Relaxed structures: PbPt on amorphous Al2O3

The learned potential PET-MAD made the oxide and the electrode by melting and quenching. DFT then relaxed the atoms toward forces of 0.1 eV/Å.

A periodic stack of oxide and electrode (Al58O87Pb27Pt26), relaxed in r2SCAN:
198
Lattice="10.5 0 0 0 10.5 0 0 0 28.5421" pbc="T T T"
O 8.694 2.214 0.195
O 0.624 6.502 0.331
O 6.279 6.519 0.409
O 4.218 9.986 0.397
Al 1.374 2.826 0.484
O 8.693 8.149 0.457
O 8.857 5.62 0.563
Al 8.252 9.95 0.567
Al 4.516 1.103 0.817
O 3.156 2.292 0.777
O 10.46 3.768 1.144
Al 4.964 5.617 1.139
O 1.617 9.243 1.144
O 0.721 1.294 1.448
Al 7.307 7.549 1.363
O 3.353 6.249 1.46
O 6.801 9.175 1.593
Al 10.287 5.45 1.716
Al 9.038 2.147 1.953
O 8.41 0.449 2.054
O 5.65 1.186 2.161
O 7.666 3.252 2.51
O 5.634 4.859 2.531
O 0.99 6.038 2.912
Al 1.819 9.296 2.861
Al 6.773 10.38 2.871
O 7.251 6.829 2.973
Al 7.529 4.967 3.121
Al 2.678 6.33 3.072
Al 0.807 1.095 3.258
Al 6.302 2.394 3.281
O 9.271 5.325 3.317
O 10.04 2.326 3.44
O 2.508 0.328 3.455
O 0.227 9.848 3.555
O 2.612 7.972 3.756
O 3.214 4.997 4.061
O 5.937 9.236 4.142
O 7.076 1.095 4.239
Al 5.036 4.77 4.217
O 4.969 2.971 4.266
Al -0.001 5.968 4.415
Al 6.489 7.55 4.388
O 6.907 4.563 4.749
O 5.145 6.478 4.846
O 1.225 1.751 5.104
Al 10.384 2.889 5.085
Al 2.473 0.557 5.25
O 0.312 7.522 5.226
Al 10.442 9.297 5.216
O 0.675 4.527 5.31
Al 2.321 8.015 5.594
Al 2.462 4.72 5.69
Al 5.207 9.845 5.696
O 4.137 0.79 5.784
O 7.483 7.635 5.817
Al 7.687 1.124 5.902
O 8.867 2.58 5.929
O 1.607 9.624 5.875
Al 4.761 2.476 5.968
O 9.08 10.09 6
O 4.063 8.563 6.146
Al 7.573 3.834 6.248
O 2.743 6.405 6.275
O 3.583 3.653 6.425
O 6.445 2.463 6.535
Al 4.498 6.859 6.5
O 6.654 10.258 6.628
Al 7.928 9.03 6.885
O 8.13 5.083 7.25
Al 7.359 6.609 7.444
O 5.638 6.462 7.664
O 8.106 7.992 8.235
Pb 10.352 3.885 9.226
Pb 2.404 1.044 9.569
Pb 1.814 6.688 9.765
Pb 5.276 9.907 9.806
Pb 6.161 3.572 9.889
Pb 8.339 1.086 10.257
Pb 4.769 6.77 10.806
Pt 2.808 8.993 10.877
Pt 4.668 1.682 11.248
Pb 8.573 6.924 11.184
Pt 0.337 2.045 11.301
Pt 8.63 3.672 11.456
Pt 0.333 5.306 11.606
Pb 0.317 9.773 11.585
Pb 2.745 3.798 11.697
Pt 6.695 10.43 12.207
Pt 6.571 5.184 12.308
Pt 2.483 0.851 12.64
Pt 2.507 6.685 12.707
Pt 6.449 7.873 12.838
Pb 6.489 2.485 13.127
Pt 8.811 9.159 13.343
Pb 4.101 9.263 13.4
Pt 10.492 3.412 13.587
Pb 0.017 7.072 14.019
Pb 4.727 5.857 14.319
Pb 8.343 4.96 14.6
Pb 9.064 1.239 14.66
Pb 3.327 2.564 14.816
Pb 1.339 10.042 14.911
Pt 1.688 4.972 14.972
Pt 2.665 7.567 15.386
Pb 6.643 8.958 15.543
Pt 5.959 3.529 15.625
Pt 9.331 9.409 16.249
Pt 0.212 3.167 16.262
Pt 6.592 6.326 16.428
Pt 3.921 9.833 16.422
Pt 5.995 1.026 16.658
Pt 0.404 7.205 16.835
Pt 2.054 1.366 16.869
Pt 3.86 4.692 16.864
Pt 8.099 2.657 17.065
Pt 9.157 5.158 17.296
Pb 4.382 7.396 17.726
Pt 10.14 0.984 17.82
Pb 1.518 5.063 18.152
Pb 8.435 7.581 18.311
Pb 1.49 9.397 18.31
Pb 4.173 2.086 18.381
Pb 6.41 4.432 18.441
Pb 7.664 0.185 18.639
Pb 9.882 3.16 19.374
O 1.934 6.283 20.848
O 4.7 4.918 21.045
O 9.619 7.468 21.239
O 7.696 4.227 21.526
O 5.577 1.646 21.579
Al 6.267 5.177 21.7
Al 3.344 5.751 21.687
Al 0.571 6.741 21.807
O 6.712 6.866 21.843
Al 8.246 7.799 22.19
O 7.183 9.249 22.198
Al 6.324 0.275 22.364
Al 9.106 4.099 22.447
O 10.483 5.149 22.702
O 4.041 7.129 22.727
Al 5.619 8.077 22.714
Al 5.714 2.683 22.968
O 4.93 9.763 23.033
O 2.622 5.078 23.253
O 1.181 7.596 23.293
O 5.873 4.473 23.449
O 7.018 1.436 23.566
O 9.058 3.283 23.942
O 8.838 7.419 23.898
Al 2.709 6.793 24.026
Al 1.083 4.736 24.065
O 4.488 2.152 24.178
O 6.2 7.491 24.297
Al 4.08 10.187 24.454
Al 5.623 5.818 24.599
O 2.512 0.566 24.704
Al 8.13 2.084 24.737
Al 10.452 7.41 24.745
Al 2.829 2.33 24.836
O 1.259 3.116 24.838
O 3.18 8.656 25.13
O 1.179 6.125 25.189
O 4.024 6.173 25.293
Al 7.73 7.452 25.343
O 0.166 9.167 25.353
O 9.456 1.231 25.625
Al 1.783 9.726 25.606
O 5.107 0.163 25.819
O 7.786 9.252 25.841
Al 5.18 1.932 25.983
O 6.911 2.296 26.029
O 6.804 5.857 25.969
Al 0.078 2.6 26.174
Al 9.336 10.036 26.216
O 3.629 2.788 26.326
Al 4.096 7.58 26.316
O 9.298 7.131 26.362
Al 6.301 9.714 26.749
O 9.811 3.982 26.794
O 5.533 8.208 26.939
O 1.937 9.966 27.311
O 0.954 1.866 27.548
Al 6.416 5.356 27.579
O 2.983 7.44 27.688
O 7.119 0.248 27.924
Al 7.122 2.131 27.861
O 5.283 2.083 27.998
Al 3.768 3.356 27.979
O 7.248 3.945 28.021
O 9.726 10.153 27.952
O 4.749 4.832 28.1
Al 9.593 6.94 28.071
Al 9.025 3.953 28.319
O 2.224 4.304 28.263
Al 0.788 0.254 28.495
Al 2.255 6.033 28.501
Al 2.888 9.054 28.492

A periodic stack of oxide and electrode (Al58O87Pb27Pt26), relaxed in r2SCAN:
198
Lattice="10.5 0 0 0 10.5 0 0 0 28.2943" pbc="T T T"
O 7.416 2.49 0.244
O 2.65 1.793 0.269
O 7.103 7.565 0.496
O 2.461 9.826 0.638
Al 2.44 7.975 0.701
Al 8.54 1.222 0.809
O 4.371 8.042 0.933
Al 0.581 9.969 0.919
O 5.393 3.674 1.032
Al 7.22 4.176 1.102
O 0.567 3.175 1.197
Al 1.683 4.664 1.259
O 2.514 6.361 1.488
O 0.804 8.288 1.643
Al 2.69 0.804 1.688
O 0.137 5.391 1.951
Al 7.455 7.259 2.241
O 6.919 5.597 2.266
O 1.116 0.483 2.421
O 8.92 0.652 2.379
O 8.248 3.623 2.424
Al 9.98 3.807 2.436
Al 4.423 3.34 2.466
O 2.914 4.241 2.632
Al 4.74 8.264 2.639
Al 0.243 6.984 2.667
O 3.958 1.585 2.752
O 6.447 8.515 3.028
Al 2.929 5.949 3.139
O 9.029 7.359 3.059
Al 10.244 0.978 3.448
O 4.385 6.797 3.584
O 3.892 9.502 3.588
O 10.33 2.741 3.817
O 5.441 3.809 3.842
Al 7.31 4.558 3.834
O 1.484 6.558 3.925
Al 4.449 0.624 4.149
O 9.227 5.124 4.503
O 6.184 0.486 4.586
Al 6.675 9.259 4.693
O 7.007 6.172 4.808
Al 8.718 6.847 4.839
O 10.136 0.162 5.006
O 7.72 3.217 5.06
Al 9.487 3.528 5.194
Al 5.344 6.638 5.157
O 8.142 8.616 5.317
Al 4.563 3.83 5.428
O 3.006 2.99 5.492
O 5.317 8.396 5.55
Al 3.616 9.028 5.451
O 3.648 0.295 5.735
Al 6.865 1.821 5.726
Al 1.335 6.673 5.733
O 10.214 7.437 5.708
Al 9.754 9.136 5.937
O 4.517 5.425 5.992
O 2.471 7.957 6.023
O 5.302 2.44 6.298
O 1.28 5.094 6.412
O 10.417 2.683 6.463
Al 1.612 3.423 6.634
Al 9.755 1.007 6.687
O 8.034 1.111 6.707
Al 3.656 1.759 6.806
O 10.097 9.956 7.419
O 2.375 2.36 7.817
Pb 6.993 8.91 8.726
Pb 5.113 0.831 9.364
Pb 4.683 4.328 9.741
Pb 3.1 7.844 9.695
Pb 8.525 2.801 9.831
Pb 10.023 0.06 10.235
Pb 0.795 5.083 10.211
Pb 7.089 6.295 10.423
Pb 2.486 1.583 10.736
Pt 5.255 9.099 11.03
Pt 7.181 0.827 11.203
Pt 8.003 8.795 11.276
Pt 4.609 6.483 11.634
Pt 5.107 2.484 11.806
Pt 0.342 2.791 11.842
Pt 8.889 4.721 11.782
Pt 2.939 4.31 11.898
Pt 2.581 9.517 11.872
Pt 1.822 6.861 12.068
Pt 10.433 8.827 12.298
Pb 7.62 2.589 13.33
Pt 6.155 8.15 13.327
Pb 4.694 0.127 13.432
Pb 0.629 4.991 13.722
Pb 0.867 0.854 13.808
Pb 7.613 5.934 13.848
Pb 8.303 9.616 14.04
Pt 1.732 8.528 14.255
Pb 4.135 3.605 14.392
Pb 4.024 7.029 14.477
Pt 9.893 7.362 14.858
Pt 9.102 1.176 15.543
Pt 2.655 0.128 15.78
Pt 5.083 1.448 16.017
Pt 5.92 5.381 16.032
Pt 7.233 7.85 16.101
Pt 7.234 3.027 16.219
Pb 0.074 3.333 16.266
Pt 8.668 5.454 16.424
Pt 5.044 9.249 16.366
Pt 3.283 5.419 16.733
Pb 0.049 9.461 16.674
Pt 2.721 2.682 16.757
Pt 2.655 8.061 16.848
Pt 0.717 6.045 16.955
Pb 7.267 0.243 17.474
Pb 5.117 3.511 18.11
Pb 5.154 7.108 18.22
Pb 3.596 0.199 18.284
Pb 8.629 7.431 18.454
Pb 8.242 4.042 18.708
Pb 1.857 4.386 18.904
Pb 1.358 7.632 19.213
Al 3.61 0.575 21.149
O 4.936 1.863 21.127
O 8.044 8.533 21.219
O 7.858 0.988 21.311
O 2.449 9.808 21.363
O 10.325 3.415 21.531
O 10.266 0.66 21.63
O 4.981 4.509 21.606
O 2.572 2.047 21.693
Al 9.232 2.101 21.805
Al 8.883 9.932 21.828
Al 6.208 0.971 21.93
O 5.067 10.065 21.892
Al 4.027 3.136 22.012
Al 1.025 10.097 22.232
Al 1.353 3.197 22.307
O 5.829 7.245 22.336
Al 7.66 7.251 22.273
O 7.603 5.402 22.59
O 10.356 8.825 22.568
O 2.547 4.449 22.663
Al 5.794 5.507 22.655
Al 4.958 8.666 22.911
O 8.672 2.637 23.47
O 6.397 1.497 23.582
O 8.514 10.194 23.584
Al 8.51 4.397 23.778
O 4.259 2.972 23.874
O 8.256 7.539 23.91
O 1.389 0.026 23.977
O 3.533 8.626 24.02
O 0.994 2.793 24.064
Al 3.528 4.555 24.105
Al 9.552 8.769 24.172
O 5.08 5.457 24.339
O 5.905 9.022 24.395
Al 8.024 1.175 24.455
O 9.925 5.006 24.665
Al 2.038 9.111 24.807
Al 5.382 2.047 24.95
Al 0.744 1.323 24.981
O 0.561 8.204 25.114
Al 0.84 4.141 25.182
Al 7.213 8.19 25.181
O 7.603 4.509 25.349
O 2.406 5.004 25.413
Al 4.487 9.495 25.423
O 4.32 0.772 25.556
O 9.617 0.927 25.552
O 6.903 1.191 25.908
Al 5.949 5.143 25.912
O 8.593 8.988 25.916
O 6.805 6.846 26.31
O 2.876 9.527 26.311
O 1.714 1.586 26.402
O 5.389 3.426 26.36
Al 9.095 4.711 26.414
O 10.49 3.614 26.697
Al 0.385 7.685 26.792
O 5.569 9.066 26.874
Al 2.901 5.629 27.048
O 9.637 6.455 26.971
Al 9.332 10.312 26.951
Al 3.19 0.739 27.086
O 4.635 6.082 27.116
Al 6.381 0.124 27.216
O 1.972 7.146 27.398
Al 8.035 6.71 27.599
O 10.496 9.144 27.676
Al 5.454 7.562 27.848
Al 1.063 2.54 27.876
Al 5.71 2.622 27.922
O 2.242 4.318 27.95
O 7.902 4.977 27.928
O 5.04 0.998 27.987
O 7.893 10.41 28.071
O 10.201 0.99 28.289

A periodic stack of oxide and electrode (Al58O87Pb27Pt26), relaxed in r2SCAN:
198
Lattice="10.5 0 0 0 10.5 0 0 0 28.5294" pbc="T T T"
O 8.552 8.244 0.131
O 0.79 0.557 0.301
O 6.253 10.47 0.333
O 8.448 1.814 0.472
O 5.946 7.291 0.461
Al 6.66 5.718 0.606
Al 6.839 8.778 0.594
Al 9.603 6.966 0.765
Al 9.972 1.319 1.144
Al 2.303 1.249 1.311
Al 3.596 5.847 1.319
O 5.16 4.861 1.359
Al 2.079 8.529 1.536
O 8.234 6.073 1.577
Al 7.276 0.782 1.714
O 0.591 7.415 1.771
O 3.335 2.57 2.03
O 6.197 2.033 2.231
O 3.377 7.454 2.241
O 0.78 1.959 2.326
O 2.296 5.033 2.306
O 7.093 9.441 2.303
O 2.414 10.169 2.26
Al 5.028 3.264 2.352
O 9.048 0.656 2.539
Al 1.123 6.156 3.044
Al 8.344 5.757 3.283
Al 2.582 3.45 3.405
O 10.09 5.369 3.489
Al 10.283 1.211 3.647
O 4.29 3.99 3.847
O 7.386 4.439 3.844
Al 6.961 8.751 3.881
Al 2.436 0.075 3.992
O 8.175 7.371 4.106
Al 3.688 7.591 4.068
O 1.785 7.193 4.325
O 5.554 7.737 4.251
O 2.786 1.747 4.45
O 0.707 10.422 4.499
O 9.795 2.514 4.66
O 1.542 4.24 4.685
O 3.436 9.307 4.674
Al 10.257 4.237 4.919
O 6.971 10.035 5.202
O 3.947 6.336 5.416
Al 4.486 4.625 5.455
O 5.498 2.248 5.623
Al 7.411 4.173 5.565
O 8.919 5.25 5.811
Al 8.695 7.039 5.785
Al 3.812 1.958 5.922
Al 5.584 6.975 5.938
O 10.128 8.015 6.027
O 6.042 5.175 6.125
Al 1.318 7.279 6.056
Al 0.303 9.705 6.13
Al 6.775 1.23 6.171
O 7.931 2.614 6.392
Al 9.663 2.136 6.455
O 3.409 3.632 6.503
Al 1.779 4.294 6.523
Al 3.499 9.453 6.486
O 7.243 7.611 6.615
O 0.261 3.454 6.749
O 1.829 8.875 6.707
O 9.925 0.488 6.828
Al 6.555 9.248 6.81
O 3.522 0.592 6.894
O 4.932 8.477 6.865
O 1.478 5.896 7.001
O 6.717 0.244 7.624
Pb 5.282 3.817 9.626
Pb 0.324 2.671 9.864
Pb 9.996 8.86 9.985
Pb 3.195 0.087 10.304
Pb 7.079 0.207 10.261
Pb 8.566 5.908 10.336
Pb 5.413 7.324 10.609
Pt 2.949 2.801 10.66
Pb 2.35 5.586 10.875
Pt 9.486 0.721 11.4
Pt 5.508 2.042 11.824
Pt 7.801 8.274 11.905
Pt 6.291 4.897 11.98
Pb 8.223 3.034 12.063
Pt 0.056 4.676 12.087
Pt 1.139 9.935 12.13
Pt 0.39 7.35 12.157
Pt 3.042 8.112 12.165
Pt 5.211 9.805 12.191
Pt 0.988 2.064 12.576
Pt 4.186 5.871 13.116
Pb 3.504 3.113 13.35
Pb 8.517 6.065 13.7
Pb 9.537 9.411 13.918
Pb 6.661 0.861 14.073
Pb 3.071 10.401 14.088
Pt 9.32 1.768 14.31
Pb 5.793 7.973 14.319
Pb 2.109 6.855 14.589
Pb 0.728 3.711 14.887
Pb 5.62 4.739 15.253
Pt 10.393 6.114 15.859
Pt 7.601 2.972 16.126
Pt 3.307 3.457 16.165
Pt 5.275 1.567 16.28
Pt 8.705 8.176 16.302
Pt 3.482 8.504 16.304
Pt 7.965 0.352 16.551
Pt 2.796 0.707 16.737
Pt 7.817 5.636 16.664
Pb 0.108 1.222 16.891
Pt 6.044 7.747 17.11
Pt 9.738 3.749 17.423
Pb 0.886 8.594 17.385
Pt 1.603 4.838 17.706
Pt 5.565 3.702 17.931
Pb 3.775 6.329 18.202
Pb 4.98 10.159 18.217
Pb 7.936 9.174 18.688
Pb 7.817 2.317 18.823
Pb 9.843 6.155 18.797
Pb 3.131 2.873 18.957
Pb 6.656 5.777 19.322
Al 8.656 9.584 21.387
O 9.672 0.558 21.48
O 10.302 8.697 21.483
O 3.13 6.559 21.588
Al 8.346 1.809 21.709
O 2.573 9.687 21.722
O 7.332 0.251 21.844
O 3.922 3.68 21.786
O 4.763 1.083 21.884
O 1.493 1.512 21.926
O 7.022 3.032 21.947
O 6.8 5.733 21.984
O 5.263 8.569 21.985
Al 0.728 10.205 21.995
Al 3.447 8.151 22.164
Al 3.069 0.837 22.282
Al 5.313 2.799 22.276
O 9.396 3.117 22.348
Al 3.067 5.04 22.437
Al 6.506 7.335 22.538
O 8.063 8.226 22.466
Al 5.789 10.234 22.463
Al 9.694 7.464 22.576
Al 0.593 2.822 22.742
Al 7.98 4.528 22.697
O 9.434 5.726 22.659
O 1.374 4.455 22.905
O 0.817 9.903 23.758
Al 0.255 5.493 23.857
O 0.422 7.263 23.866
O 3.203 7.958 23.917
O 3.092 0.98 24.048
O 5.346 2.725 24.064
O 3.743 5.249 24.1
O 5.593 10.302 24.197
O 6.038 7.248 24.257
O 0.562 2.246 24.415
O 7.684 4.697 24.441
Al 1.59 8.358 24.7
Al 1.517 0.641 24.841
Al 4.618 1.294 24.935
Al 4.332 6.809 24.864
Al 4.677 4.045 25.079
Al 6.932 6.013 25.256
O 0.07 4.903 25.52
Al 5.598 9.344 25.753
O 3.827 2.762 25.942
O 5.377 5.441 25.907
O 2.047 9.639 25.886
Al 0.301 3.058 25.999
O 1.921 6.964 26.078
O 8.334 6.682 26.179
O 4.447 8.018 26.25
O 4.814 0.301 26.418
O 1.274 1.407 26.516
O 7.087 9.083 26.545
O 10.115 9.232 26.731
O 9.234 3.269 26.813
Al 9.097 5.141 26.795
Al 8.62 8.395 26.844
Al 2.654 2.395 27.134
O 1.607 3.824 27.186
Al 1.415 5.618 27.177
Al 3.013 7.783 27.229
Al 1.042 10.033 27.333
O 6.169 2.441 27.531
Al 7.766 2.948 27.807
Al 5.223 1.069 27.932
O 7.614 4.756 27.955
O 10.298 5.935 27.983
O 2.862 6.228 28.263
O 3.412 1.396 28.377
O 2.187 8.874 28.353

A periodic stack of oxide and electrode (Al58O87Pb27Pt26), relaxed in r2SCAN:
198
Lattice="10.5 0 0 0 10.5 0 0 0 28.0075" pbc="T T T"
O 8.691 5.425 0.048
O 8.032 10.421 0.288
Al 4.686 4.718 0.54
O 7.874 2.503 0.553
Al 7.432 6.617 0.688
O 5.13 2.957 0.783
O 5.667 6.109 0.827
O 2.963 4.879 1.022
O 3.535 8.089 1.146
O 4.382 0.299 1.151
O 0.436 5.977 1.346
Al 1.885 7.198 1.277
Al 2.73 9.762 1.317
Al 0.565 1.689 1.427
O 6.779 8.126 1.68
Al 6.688 2.77 1.77
Al 8.304 0.306 1.946
O 1.385 3.104 1.949
O 1.966 0.726 2.036
Al 5.081 7.611 1.989
O 1.242 8.748 2.021
O 8.186 6.27 2.355
O 9.683 1.345 2.474
O 6.772 1.069 2.563
Al 1.93 4.708 2.558
Al 5.164 0.337 2.739
O 8.998 9.346 2.655
Al 9.86 5.875 2.77
O 6.494 4.043 2.897
O 2.355 6.447 2.905
Al 7.979 7.967 2.999
Al 2.542 2.097 3.163
O 5.001 9.15 3.17
O 4.964 6.585 3.539
Al 0.188 8.822 3.496
O 3.102 3.781 3.609
O 4.124 1.347 3.749
O 0.367 4.784 3.716
O 9.704 7.317 3.892
Al 6.214 5.339 4.005
Al 10.153 1.241 4.159
O 1.305 1.775 4.413
Al 3.132 6.939 4.413
O 7.25 8 4.657
O 10.325 10.08 4.723
Al 5.612 8.752 4.797
O 1.631 8.145 4.87
O 8.816 1.836 5.125
Al 3.68 4.163 5.243
O 7.642 5.453 5.216
Al 0.816 4.847 5.433
O 5.855 10.444 5.359
O 5.33 4.686 5.457
O 2.538 5.528 5.481
Al 8.7 6.93 5.493
O 4.09 8.127 5.522
Al 4.521 1.321 5.551
Al 7.272 1.014 5.845
O 6.09 2.305 5.968
O 3.04 0.316 6.122
O 3.367 2.688 6.116
O 10.312 6.072 6.145
Al 2.71 9.112 6.113
Al 1.777 1.778 6.16
Al 6.867 3.975 6.224
O 0.663 3.364 6.347
Al 0.612 7.613 6.397
O 9.485 8.319 6.46
Al 9.724 10.081 6.464
Al 9.619 2.497 6.721
O 0.261 1.013 6.921
O 8.206 0.192 7.018
O 8.258 3.46 7.142
O 1.639 8.581 7.376
Pb 3.459 6.818 9.028
Pb 7.801 7.238 9.321
Pb 6.534 0.538 9.508
Pb 6.333 4.279 9.498
Pb 0.508 5.185 9.823
Pb 3.713 2.404 10.028
Pb 9.686 2.276 10.166
Pb 1.071 8.777 10.587
Pt 5.431 6.53 10.816
Pt 3.843 8.882 10.949
Pt 3.155 4.89 11.113
Pt 8.546 5.289 11.246
Pt 6.537 8.879 11.187
Pt 8.435 0.244 11.613
Pt 7.275 2.773 11.577
Pt 2.523 0.517 11.706
Pt 9.177 8.054 11.663
Pt 1.319 3.109 11.908
Pt 5.258 0.837 12.01
Pt 0.693 5.963 12.483
Pb 3.258 6.969 12.909
Pb 0.206 0.69 13.04
Pb 6.33 5.193 13.102
Pb 3.938 3.091 13.293
Pb 9.44 3.588 13.337
Pt 4.899 9.12 13.506
Pt 8.981 6.417 13.947
Pb 7.61 8.838 13.92
Pb 6.889 1.572 14.314
Pb 0.458 8.312 14.748
Pb 3.041 0.1 14.833
Pb 1.422 4.936 15.151
Pt 9.318 0.293 15.386
Pt 8.046 4.454 15.651
Pb 4.791 7.602 15.858
Pt 3.153 2.607 16.139
Pt 10.269 2.826 16.146
Pt 7.468 7.013 16.25
Pt 5.773 3.289 16.409
Pt 5.113 0.762 16.737
Pt 7.366 9.634 16.746
Pt 3.752 5.114 16.809
Pt 1.118 0.73 16.887
Pt 1.437 7.035 17.046
Pt 3.095 9.217 17.308
Pb 9.568 5.748 17.616
Pb 7.993 1.965 17.667
Pb 10.12 9.229 17.915
Pb 6.214 5.42 18.189
Pb 1.517 3.824 18.257
Pb 3.109 1.123 18.727
Pb 5.625 9.318 18.817
Pb 3.341 6.94 18.997
O 9.325 5.717 20.45
O 10.431 0.308 21.004
Al 10.044 6.98 21.408
O 1.074 7.962 21.459
O 7.682 1.492 21.583
Al 8.878 4.475 21.566
Al 1.128 9.761 21.595
O 2.8 10.423 21.58
Al 9.369 1.355 21.833
O 10.014 3.097 21.792
O 7.171 4.178 21.838
O 4.803 2.63 21.973
Al 3.406 1.485 22.08
O 8.919 7.972 22.237
Al 6.552 2.571 22.264
O 6.128 7.031 22.345
O 2.425 2.971 22.409
O 0.675 5.659 22.352
Al 0.929 3.847 22.577
O 3.275 5.586 22.807
Al 1.98 6.912 22.75
O 3.425 8.02 22.925
Al 3.967 3.946 22.976
Al 7.399 8.173 23.03
Al 7.058 5.612 23.12
O 8.832 5.283 23.223
Al 4.629 6.729 23.318
O 1.242 9.906 23.399
Al 3.036 9.641 23.5
O 9.33 0.856 23.629
O 5.512 4.873 23.615
O 6.881 9.685 23.604
O 3.88 0.703 23.69
O 6.477 1.942 24.037
Al 7.642 0.575 24.209
Al 10.29 5.753 24.2
O 0.565 4.087 24.279
O 7.363 7.027 24.433
O 1.062 7.093 24.405
Al 0.207 0.219 24.519
O 4.096 3.302 24.691
Al 4.84 1.716 24.756
O 4.755 6.634 25.164
O 2.994 9.047 25.263
O 0.902 1.623 25.415
Al 4.97 4.81 25.415
Al 0.175 3.227 25.735
O 9.637 5.673 25.844
Al 1.441 8.184 25.816
Al 6.364 7.138 25.876
O 7.93 0.342 25.969
O 0.459 9.702 25.962
O 8.963 3.009 26.2
O 6.602 5.102 26.185
O 4.699 0.936 26.374
Al 8.272 4.665 26.514
O 5.653 8.917 26.495
Al 4.079 9.688 26.474
Al 1.322 0.654 26.884
O 4.02 4.51 26.903
Al 7.31 9.444 27.038
O 0.863 4.244 27.069
O 7.591 7.66 27.17
Al 8.594 1.491 27.32
O 1.248 7.193 27.344
Al 10.465 5.827 27.522
O 2.587 10.033 27.538
O 2.578 2.141 27.575
Al 2.469 3.908 27.6
O 10.434 1.252 27.861
Al 4.227 1.62 27.98
